Relaxed structures: Fm-3m Cu(110) on P3121 GeO2(10-11)

4 cells of Cu(110) on 1 of GeO2(10-11), with [1-10] along [1-210]; the film is strained by −0.8% and −2.4% in the plane and +1.3% along its normal. The learned potential PET-MAD placed the film on the substrate, for up to three pairs of terminations. DFT then relaxed up to 6 Å on each side of the interface, with the rest of the substrate held and the rest of the film rigid, and the same atoms of each slab alone.

The interface (Cu40Ge18O36), relaxed in r2SCAN+rVV10:
94
Lattice="4.9275 0 0 -2.4637 7.081 0 0 0 46.08" pbc="T T F"
O 1.524 1.927 6.976
O -0.445 4.033 7.685
Ge 0.605 2.662 8.126
O 2.32 5.785 8.271
Ge -1.002 5.257 8.723
O -0.179 6.808 8.821
O -0.537 1.62 9.132
Ge 1.492 7.062 9.075
O 1.402 3.348 9.612
O -1.032 4.797 10.433
O 1.804 6.716 11.029
Ge 1.156 2.746 11.205
O 2.004 1.218 11.504
Ge 2.807 5.279 11.667
O -0.425 2.464 11.891
Ge 3.618 1 12.093
O 1.726 4.053 12.237
O -1.168 5.784 13.024
O 3.76 0.464 13.735
O 1.726 2.195 14.522
Ge -1.364 5.299 14.697
O -0.559 3.769 14.986
Ge 2.727 0.869 15.082
O 1.905 5.05 15.178
Ge 1.1 3.521 15.468
O -0.737 6.625 15.642
O 3.76 1.275 16.429
O 1.296 3.035 17.14
O -0.737 4.766 17.927
Ge 3.564 0.789 18.102
O 1.905 6.341 18.392
Ge 0.264 3.441 18.488
O 1.905 0.541 18.583
Ge -1.364 6.092 18.873
O 4.19 2.115 19.048
O 1.296 3.846 19.835
O -1.168 5.607 20.546
O 4.215 0.258 21.293
Ge 1.106 3.365 21.511
O 1.915 1.835 21.774
Ge 2.729 6.015 21.891
O -0.552 3.106 21.979
Ge 3.572 1.573 22.242
O 1.726 4.695 22.444
O -1.141 6.391 23.227
O 3.773 1.016 23.883
O 1.858 2.853 24.769
Ge -1.284 5.87 24.887
O -0.421 4.396 25.243
Ge 2.872 1.528 25.286
O 2.009 5.688 25.475
O 1.834 0.147 25.839
Ge 1.229 4.101 25.913
O 3.949 1.691 26.636
Cu 4.211 0.019 27.771
Cu -0.758 3.357 27.758
Cu -0.731 7.048 27.866
Cu 1.697 3.423 28.049
Cu 0.489 5.246 29.026
Cu 2.971 5.247 29.03
Cu 0.508 1.655 29.208
Cu 2.963 1.672 29.191
Cu -0.717 3.481 30.311
Cu 1.74 6.936 30.335
Cu 1.753 3.461 30.438
Cu -0.716 6.962 30.359
Cu 0.517 5.207 31.648
Cu 0.512 1.662 31.675
Cu 3 1.665 31.673
Cu 2.987 5.214 31.664
Cu -0.705 3.442 32.92
Cu 1.759 3.439 32.948
Cu -0.705 6.979 32.922
Cu 1.755 6.971 32.928
Cu 0.527 1.667 34.228
Cu 2.991 1.667 34.228
Cu 0.527 5.207 34.228
Cu 2.991 5.207 34.228
Cu -0.704 3.437 35.481
Cu 1.76 3.437 35.481
Cu -0.704 6.977 35.481
Cu 1.76 6.977 35.481
Cu 0.532 1.667 36.733
Cu 2.996 1.667 36.733
Cu 0.532 5.207 36.733
Cu 2.996 5.207 36.733
Cu -0.701 3.435 38.034
Cu 1.763 3.435 38.034
Cu -0.701 6.976 38.034
Cu 1.763 6.976 38.034
Cu 0.531 1.665 39.197
Cu 2.995 1.665 39.197
Cu 0.531 5.205 39.197
Cu 2.995 5.205 39.197

The strained slab of Fm-3m Cu(110) alone (Cu40), relaxed in r2SCAN+rVV10:
40
Lattice="4.9275 0 0 -2.4637 7.081 0 0 0 25.6" pbc="T T F"
Cu -0.678 3.421 7.117
Cu 1.786 3.421 7.117
Cu -0.678 6.96 7.117
Cu 1.786 6.96 7.118
Cu 0.553 1.65 8.275
Cu 3.017 1.651 8.275
Cu 0.553 5.191 8.277
Cu 3.017 5.191 8.277
Cu -0.68 3.42 9.59
Cu 1.784 3.42 9.59
Cu -0.68 6.962 9.59
Cu 1.783 6.962 9.59
Cu 0.55 1.651 10.853
Cu 3.014 1.65 10.853
Cu 0.551 5.191 10.853
Cu 3.014 5.191 10.853
Cu -0.682 3.421 12.142
Cu 1.782 3.421 12.142
Cu -0.682 6.961 12.142
Cu 1.782 6.961 12.143
Cu 0.549 1.651 13.431
Cu 3.013 1.651 13.431
Cu 0.549 5.191 13.431
Cu 3.013 5.191 13.431
Cu -0.682 3.421 14.685
Cu 1.782 3.421 14.685
Cu -0.682 6.961 14.685
Cu 1.781 6.961 14.685
Cu 0.554 1.651 15.937
Cu 3.018 1.651 15.937
Cu 0.554 5.191 15.937
Cu 3.018 5.191 15.937
Cu -0.679 3.419 17.238
Cu 1.785 3.419 17.238
Cu -0.679 6.96 17.238
Cu 1.785 6.96 17.238
Cu 0.553 1.649 18.4
Cu 3.016 1.649 18.4
Cu 0.553 5.189 18.4
Cu 3.016 5.189 18.4
